Relaxed point defects in La3YO6 (R-3)

Each is one defect in a periodic cell, named by the atoms that it adds and removes. Nearby atoms may have rearranged, and its site needn't be the most stable one. Unless it was free, the lattice is the bulk crystal's, which may come from another functional.

One interstitial H atom (HLa18O36Y6, charge +1), loosely relaxed in r2SCAN:
61
Lattice="5.0726 -8.7861 0 -5.0726 -8.7861 0 0 0 -11.7856" pbc="T T T"
O -1.219 -13.245 -10.972
O 2.023 -11.964 -10.899
O -0.763 -9.828 -10.921
O 3.356 -8.526 -10.353
O -3.961 -7.386 -10.39
La 0.974 -8.181 -10.317
La -2.46 -5.505 -10.307
La 1.525 -3.823 -10.314
O 0.673 -1.599 -10.319
Y 0.02 -11.665 -9.809
La -0.923 -15.146 -9.574
La 3.541 -10.75 -9.301
La -2.557 -9.093 -9.307
O -1.048 -7.226 -9.286
O 1.775 -6.075 -9.31
O -0.641 -4.207 -9.265
O 0.743 -13.593 -8.719
O -1.991 -11.427 -8.71
O 1.245 -10.093 -8.681
Y 0.036 -5.851 -7.858
H 3.453 -7.65 -7.386
O -0.885 -15.849 -7.132
O 3.829 -10.34 -6.965
O -3.079 -9.066 -6.97
La 0.984 -14.039 -6.409
La -2.485 -11.396 -6.407
La 1.527 -9.728 -6.355
O 0.697 -7.47 -6.401
O -1.737 -5.62 -6.431
O 1.065 -4.476 -6.37
Y 0.047 -0.093 -5.777
O -1.058 -13.148 -5.398
O 1.718 -12.008 -5.406
O -0.666 -10.106 -5.378
La -1.536 -7.849 -5.396
La -0.97 -3.549 -5.374
La 2.433 -6.146 -5.278
O 3.079 -8.477 -4.767
O -3.87 -7.167 -4.811
O 0.775 -1.898 -4.759
Y -0.005 -11.731 -3.929
O -1.249 -7.447 -3.081
O -0.778 -3.999 -3.065
O 1.973 -6.113 -3.033
O 0.659 -13.334 -2.487
O -1.739 -11.489 -2.509
O 1.071 -10.338 -2.508
La -3.538 -6.773 -2.454
La 2.563 -8.461 -2.424
La 0.958 -2.35 -2.438
Y -0.028 -5.864 -1.932
La -1.544 -13.7 -1.488
La -0.97 -9.384 -1.467
O -3.338 -9.029 -1.468
O -0.668 -15.937 -1.4
La 2.49 -12.044 -1.448
O 3.994 -10.171 -1.447
O 0.757 -7.736 -0.85
O -2.013 -5.581 -0.84
O 1.222 -4.256 -0.841
Y -5.048 -8.812 -0.014

One interstitial H atom (HLa18O36Y6, charge -1), relaxed in r2SCAN:
61
Lattice="5.0726 -8.7861 0 -5.0726 -8.7861 0 0 0 -11.7856" pbc="T T T"
O -1.214 -13.315 -10.934
O 1.997 -11.966 -10.93
O -0.78 -9.862 -10.93
O 3.29 -8.56 -10.495
O -3.982 -7.358 -10.491
O 0.695 -1.658 -10.492
La 0.931 -8.213 -10.318
La -2.504 -5.483 -10.315
La 1.578 -3.877 -10.314
Y 0.001 -11.716 -9.809
La -0.92 -15.36 -9.284
La 3.616 -10.696 -9.285
La -2.688 -9.097 -9.285
O -1.116 -7.23 -9.29
O 1.75 -6.142 -9.286
O -0.626 -4.206 -9.29
O 0.761 -13.61 -8.7
O -2.018 -11.428 -8.699
O 1.263 -10.111 -8.7
H 5.072 -8.785 -8.404
Y 0.002 -5.859 -7.863
O -0.821 -15.587 -6.927
O 3.766 -10.494 -6.928
O -2.939 -9.066 -6.927
La 0.953 -14.029 -6.363
La -2.482 -11.382 -6.362
La 1.53 -9.733 -6.363
O 0.657 -7.482 -6.415
O -1.736 -5.614 -6.421
O 1.081 -4.479 -6.414
Y 0.002 -0.002 -6.086
La -1.536 -7.852 -5.385
La 2.499 -6.194 -5.385
La -0.957 -3.531 -5.385
O -1.084 -13.079 -5.314
O 1.726 -11.974 -5.309
O -0.636 -10.095 -5.315
O 3.066 -8.528 -4.819
O -3.84 -7.18 -4.817
O 0.778 -1.87 -4.817
Y 0.001 -11.715 -3.885
O -1.232 -7.442 -3.064
O 1.988 -6.132 -3.063
O -0.755 -3.998 -3.062
O 0.667 -13.333 -2.451
O -1.737 -11.486 -2.455
La 2.56 -8.454 -2.496
La -3.528 -6.779 -2.495
La 0.967 -2.34 -2.495
O 1.067 -10.329 -2.448
Y 0 -5.859 -1.945
O -0.661 -15.96 -1.526
O 4.004 -10.168 -1.526
O -3.341 -9.021 -1.521
La -1.541 -13.732 -1.446
La 2.517 -12.043 -1.444
La -0.975 -9.376 -1.444
O 0.746 -7.727 -0.849
O -1.99 -5.571 -0.847
O 1.246 -4.28 -0.845
Y 0.001 -0.001 -0.076

One interstitial H atom (HLa18O36Y6, atomic moments summing to 0.4 μB), relaxed in r2SCAN:
61
Lattice="5.0726 -8.7861 0 -5.0726 -8.7861 0 0 0 -11.7856" pbc="T T T"
O -1.232 -13.296 -10.961
O 2.011 -11.961 -10.911
O -0.78 -9.84 -10.923
O 3.308 -8.534 -10.525
O -3.991 -7.392 -10.377
La 0.964 -8.199 -10.296
La -2.493 -5.486 -10.289
La 1.521 -3.822 -10.326
O 0.652 -1.585 -10.326
Y 0.001 -11.703 -9.821
La -0.98 -15.216 -9.503
O 1.718 -6.042 -9.368
La 3.537 -10.713 -9.274
La -2.571 -9.106 -9.311
O -1.075 -7.228 -9.272
O -0.659 -4.196 -9.268
O 0.723 -13.604 -8.728
O -2.007 -11.438 -8.718
O 1.216 -10.158 -8.69
Y 0.024 -5.85 -7.854
H 3.568 -7.608 -7.37
O -0.77 -15.723 -7.031
O -3.092 -9.073 -6.991
O 3.878 -10.49 -6.918
La 0.974 -14.025 -6.407
La -2.488 -11.392 -6.408
La 1.571 -9.673 -6.404
O -1.756 -5.622 -6.449
O 1.086 -4.488 -6.386
O 0.615 -7.433 -6.324
Y 0.034 -0.091 -5.806
O -1.075 -13.122 -5.366
O 1.729 -11.991 -5.38
O -0.665 -10.1 -5.384
La -1.55 -7.867 -5.389
La -0.969 -3.561 -5.38
La 2.443 -6.171 -5.298
O 3.095 -8.494 -4.755
O -3.863 -7.183 -4.793
O 0.799 -1.891 -4.76
Y 0.014 -11.704 -3.938
O -1.237 -7.44 -3.069
O -0.775 -4.004 -3.051
O 1.984 -6.114 -3.031
O 0.668 -13.322 -2.479
O -1.722 -11.482 -2.491
O 1.08 -10.329 -2.48
La -3.526 -6.767 -2.468
La 0.97 -2.358 -2.46
La 2.565 -8.449 -2.421
Y -0.019 -5.857 -1.925
O -0.642 -15.934 -1.454
La -1.539 -13.699 -1.479
O 4.016 -10.172 -1.487
La -0.959 -9.377 -1.459
O -3.323 -9.031 -1.481
La 2.508 -12.047 -1.445
O 0.749 -7.727 -0.841
O -2.005 -5.581 -0.821
O 1.229 -4.247 -0.846
Y -5.043 -8.803 -0.04
